Relaxed surfaces of Ca2SeS (P3m1)

Miller indices refer to the conventional cell with roughly a = 4.1 Å, c = 34.0 Å. A slab's termination, or an adsorbate's site, needn't be the most stable one. Unless it was free, the lattice is the bulk crystal's, which may come from another functional.

A (11-20) slab (60 Ca, 30 S and 30 Se atoms), relaxed in r2SCAN+rVV10:
120
Lattice="7.0495 0 0 0 34.0176 0 0 0 25.1951" pbc="T T F"
Se 1.852 1.687 7.398
Se 4.809 5.411 7.394
Se 2.209 8.959 7.391
Se 5.158 12.657 7.366
Se 2.657 16.166 7.357
Ca 0.361 14.448 7.625
S 0.197 19.479 7.584
S 4.776 22.68 7.606
S 2.309 25.913 7.609
S 6.887 29.148 7.615
S 4.393 32.34 7.612
Ca 7.031 7.188 7.689
Ca 4.98 17.873 7.68
Ca 6.642 33.932 7.739
Ca 6.881 3.569 7.803
Ca 0.139 10.799 7.798
Ca 2.487 21.071 7.772
Ca 0.018 24.293 7.784
Ca 4.599 27.532 7.787
Ca 2.12 30.752 7.785
Ca 3.351 3.585 9.264
Ca 3.508 7.191 9.338
Ca 3.663 10.8 9.258
Ca 3.815 14.382 9.333
Ca 3.205 0.013 9.429
Ca 1.412 17.811 9.428
Se 1.437 12.618 9.54
Se 6.131 16.092 9.536
Ca 6.001 21.054 9.501
Ca 3.541 24.292 9.502
Ca 1.079 27.531 9.505
Ca 5.666 30.767 9.516
Se 5.58 1.79 9.585
Se 1.138 5.403 9.563
Se 5.878 8.98 9.564
S 3.71 19.417 9.57
S 1.248 22.671 9.603
S 5.835 25.911 9.603
S 3.371 29.15 9.611
S 0.917 32.404 9.597
Se 2.135 1.846 11.525
Se 4.606 5.408 11.505
Se 2.409 8.99 11.504
Se 4.878 12.555 11.508
Se 2.579 16.049 11.531
Ca 0.218 14.345 11.644
Ca 4.907 17.793 11.645
S 0.171 19.401 11.586
S 4.768 22.657 11.597
S 2.312 25.91 11.597
S 6.909 29.167 11.601
S 4.474 32.442 11.582
Ca 6.81 0.03 11.659
Ca 6.89 3.622 11.695
Ca 7.033 7.197 11.664
Ca 0.125 10.775 11.694
Ca 2.472 21.029 11.652
Ca 0.016 24.285 11.659
Ca 4.61 27.536 11.66
Ca 2.163 30.8 11.658
Ca 3.286 0.03 13.536
Ca 3.365 3.622 13.5
Ca 3.508 7.197 13.531
Ca 3.65 10.775 13.501
Ca 1.382 17.793 13.55
Ca 5.997 21.029 13.543
Ca 3.54 24.285 13.536
Ca 1.085 27.536 13.535
Ca 5.687 30.8 13.537
Ca 3.743 14.345 13.551
S 3.695 19.401 13.609
S 1.244 22.657 13.598
S 5.837 25.91 13.598
S 3.385 29.167 13.594
S 0.949 32.442 13.613
Se 5.659 1.846 13.67
Se 1.082 5.408 13.69
Se 5.934 8.99 13.691
Se 1.353 12.555 13.687
Se 6.103 16.049 13.664
Se 2.056 1.79 15.611
Se 4.663 5.403 15.632
Se 2.354 8.98 15.631
S 0.185 19.417 15.625
S 4.773 22.671 15.592
S 2.31 25.911 15.592
S 6.896 29.15 15.584
S 4.442 32.404 15.598
Se 4.962 12.618 15.655
Se 2.607 16.092 15.659
Ca 2.476 21.054 15.695
Ca 0.017 24.292 15.693
Ca 4.604 27.531 15.69
Ca 2.141 30.767 15.679
Ca 6.73 0.013 15.766
Ca 4.936 17.811 15.767
Ca 6.876 3.585 15.931
Ca 7.033 7.191 15.857
Ca 0.138 10.8 15.937
Ca 0.29 14.382 15.862
Ca 3.357 3.569 17.392
Ca 3.664 10.799 17.397
Ca 6.012 21.071 17.423
Ca 3.543 24.293 17.412
Ca 1.074 27.532 17.408
Ca 5.645 30.752 17.41
Ca 3.506 7.188 17.506
Ca 1.455 17.873 17.515
Ca 3.117 33.932 17.456
Ca 3.886 14.448 17.571
S 3.721 19.479 17.611
S 1.251 22.68 17.589
S 5.834 25.913 17.586
S 3.362 29.148 17.58
S 0.868 32.34 17.583
Se 5.377 1.687 17.797
Se 1.284 5.411 17.801
Se 5.734 8.959 17.804
Se 1.634 12.657 17.829
Se 6.181 16.166 17.838

A (01-16) slab (40 Ca, 20 S and 20 Se atoms), relaxed in r2SCAN+rVV10 with the first 33 atoms held:
80
Lattice="4.07 0 0 0 40.0556 0 0 0 26.7341" pbc="T T F"
Ca 0 3.054 11.294
Se 2.035 13.764 11.553
Ca 0 15.907 11.604
Se 2.035 18.001 11.686
Ca 0 20.098 11.766
S 2.035 22.094 11.908
Ca 0 24.091 12.05
S 2.035 26.088 12.192
Se 0 5.817 12.344
Ca 0 28.085 12.334
Ca 2.035 7.959 12.395
Se 0 10.1 12.447
S 2.035 30.082 12.476
Ca 0 32.079 12.618
S 2.035 34.077 12.76
Ca 0 36.073 12.902
S 2.035 38.072 13.043
Ca 0 0.009 13.187
Se 2.035 2.154 13.237
Ca 0 12.863 13.497
Ca 2.035 4.915 14.287
Se 0 15.625 14.547
Ca 2.035 17.768 14.598
Se 0 19.862 14.68
Ca 2.035 21.959 14.759
S 0 23.955 14.902
Ca 2.035 25.952 15.043
S 0 27.949 15.185
Se 2.035 7.678 15.337
Ca 2.035 29.946 15.327
Ca 0 9.82 15.389
Se 2.035 11.961 15.441
S 0 31.943 15.469
Ca 0 9.418 7.614
Ca 2.035 1.37 8.331
Se 0 11.95 8.518
Se 0 16.158 8.554
Ca 2.035 14.161 8.679
Ca 2.035 18.31 8.861
S 0 20.278 8.895
Se 2.035 8.127 9.13
Ca 2.035 22.28 9.161
S 0 24.285 9.19
Se 2.035 3.954 9.257
Ca 2.035 26.251 9.439
Ca 0 6.018 9.504
S 0 28.274 9.478
Ca 2.035 30.214 9.719
S 0 32.247 9.757
Se 0 0.199 9.926
Ca 2.035 34.148 10.008
S 0 36.201 10.03
Ca 2.035 38.024 10.299
Ca 2.035 11.103 10.585
Ca 2.035 33.904 15.637
S 0 35.905 15.692
Ca 2.035 37.893 15.929
S 0 39.87 15.938
Se 0 3.935 16.099
Ca 2.035 1.859 16.234
Ca 2.035 14.851 16.743
Se 2.035 17.656 17.486
Ca 0 6.834 17.577
Ca 0 19.652 17.58
Se 2.035 21.801 17.746
Ca 0 23.827 17.707
S 2.035 25.835 17.877
Ca 0 27.767 17.952
S 2.035 29.776 18.161
Ca 0 31.726 18.243
Se 0 9.6 18.261
Ca 2.035 11.615 18.389
Se 0 13.669 18.42
S 2.035 33.723 18.446
Ca 0 35.701 18.499
S 2.035 37.657 18.705
Ca 0 39.682 18.773
S 2.035 1.517 18.978
Ca 0 3.612 19.087
Se 2.035 5.559 19.165

A (1 1 -2 20) slab (80 Ca, 40 S and 40 Se atoms), relaxed in r2SCAN+rVV10 with the first 69 atoms held:
160
Lattice="7.0495 0 0 0 53.0443 0 0 0 24.7711" pbc="T T F"
Se 1.175 5.017 10.331
S 3.525 42.127 10.306
Ca 0 7.727 10.401
S 5.875 36.925 10.429
Ca 4.7 39.526 10.368
Se 5.875 10.438 10.47
Ca 0 13.148 10.54
Ca 0 34.324 10.49
Se 1.175 15.858 10.609
Ca 2.35 29.122 10.613
S 1.175 31.723 10.551
Ca 0 18.57 10.68
Se 5.875 21.244 10.706
Ca 4.7 23.921 10.736
S 3.525 26.521 10.673
Ca 3.525 48.367 11.425
S 4.7 45.769 11.49
Se 2.35 51.08 11.497
Ca 3.525 0.745 11.566
Se 4.7 3.456 11.636
S 0 40.566 11.611
Ca 5.875 43.167 11.55
Ca 3.525 6.166 11.706
S 2.35 35.364 11.734
Ca 1.175 37.965 11.673
Se 2.35 8.876 11.775
Ca 3.525 11.587 11.845
Ca 3.525 32.763 11.795
Se 4.7 14.297 11.914
Ca 5.875 27.561 11.918
S 4.7 30.162 11.856
Ca 3.525 17.009 11.986
Se 2.35 19.682 12.011
Ca 1.175 22.359 12.041
S 0 24.959 11.978
Ca 0 46.806 12.73
S 1.175 44.207 12.795
Se 5.875 49.518 12.802
Se 1.175 1.894 12.941
S 3.525 39.005 12.916
Ca 2.35 41.606 12.855
Ca 0 52.228 12.871
Ca 0 4.605 13.011
S 5.875 33.802 13.039
Ca 4.7 36.404 12.978
Se 5.875 7.315 13.08
Ca 0 31.201 13.1
Ca 0 10.025 13.15
Se 1.175 12.736 13.219
Ca 2.35 25.999 13.223
S 1.175 28.6 13.161
Ca 0 15.447 13.291
Se 5.875 18.121 13.316
Ca 4.7 20.798 13.346
S 3.525 23.398 13.283
Ca 3.525 45.244 14.035
S 4.7 42.646 14.1
Se 2.35 47.957 14.107
Se 4.7 0.333 14.246
S 0 37.443 14.222
Ca 5.875 40.044 14.16
Ca 3.525 50.666 14.176
Ca 3.525 3.043 14.316
S 2.35 32.241 14.344
Ca 1.175 34.842 14.283
Se 2.35 5.753 14.385
Ca 3.525 29.64 14.405
Ca 3.525 8.464 14.455
S 4.7 27.039 14.466
Se 6.141 2.847 7.516
Ca 0.276 0.042 7.647
S 1.332 50.459 7.57
Se 0.992 8.313 7.681
S 3.649 45.218 7.694
Ca 6.975 5.576 7.773
Se 6.068 13.737 7.819
Ca 2.551 47.843 7.781
Ca 0.106 11.016 7.92
S 5.979 40.017 7.862
Ca 4.879 42.625 7.937
Se 0.969 19.171 7.96
Se 5.896 24.508 8.035
S 1.277 34.835 7.989
Ca 6.944 16.451 8.058
S 3.61 29.681 8.112
Ca 0.175 37.451 8.073
Ca 0.057 21.896 8.22
Ca 2.517 32.28 8.196
Ca 4.825 27.165 8.294
Se 2.479 1.168 8.893
Ca 3.747 3.751 8.941
S 4.732 48.853 8.926
Ca 3.504 51.406 8.914
Se 4.651 6.571 9.021
S 0.022 43.648 9.044
Ca 5.81 46.199 9.034
Ca 3.374 9.176 9.095
Se 2.417 11.995 9.175
Ca 3.683 14.606 9.239
S 2.377 38.465 9.184
Ca 1.109 41.007 9.167
Se 4.626 17.425 9.309
S 4.724 33.278 9.311
Ca 3.459 35.827 9.289
Ca 3.359 20.049 9.364
Se 2.387 22.84 9.388
S 0.011 28.099 9.438
Ca 5.807 30.647 9.414
Ca 1.094 25.474 9.505
Ca 0.025 49.913 10.006
Ca 2.359 44.706 10.146
S 1.171 47.308 10.108
Se 5.905 52.649 10.107
Ca 0.066 2.341 10.228
Se 4.69 11.16 14.618
Ca 5.87 24.458 14.628
Ca 3.483 13.858 14.732
Se 2.352 16.559 14.703
S 0.012 21.858 14.664
Ca 1.165 19.254 14.769
Ca 0.163 43.784 15.334
Ca 2.415 38.529 15.363
S 1.172 41.103 15.354
Se 5.941 46.397 15.406
Ca 4.764 33.338 15.483
S 3.498 35.888 15.46
Ca 6.894 49.21 15.476
Se 1.11 51.82 15.542
Ca 0.154 1.59 15.62
Ca 0.068 28.155 15.607
S 5.848 30.7 15.588
Se 5.93 4.192 15.689
Ca 2.424 22.96 15.741
S 1.157 25.516 15.728
Ca 6.869 7.001 15.765
Se 1.094 9.577 15.805
Ca 0.049 12.35 15.848
Se 5.812 14.963 15.946
Ca 4.765 17.733 15.875
S 3.512 20.302 15.853
Ca 3.454 41.987 16.477
Ca 5.709 36.876 16.577
Ca 1 31.711 16.699
S 4.629 39.465 16.661
Ca 3.629 47.381 16.656
Ca 3.349 26.536 16.837
S 6.948 34.326 16.783
Se 2.53 44.683 16.764
Ca 3.421 52.801 16.797
Ca 3.612 5.186 16.936
S 2.247 29.148 16.91
Se 4.513 50.087 16.898
Se 2.534 2.458 17.036
Ca 5.69 21.312 16.994
Ca 3.308 10.625 17.123
Ca 0.98 16.05 17.139
S 4.583 23.946 17.08
Se 4.481 7.896 17.191
S 6.928 18.701 17.209
Se 2.247 13.329 17.365
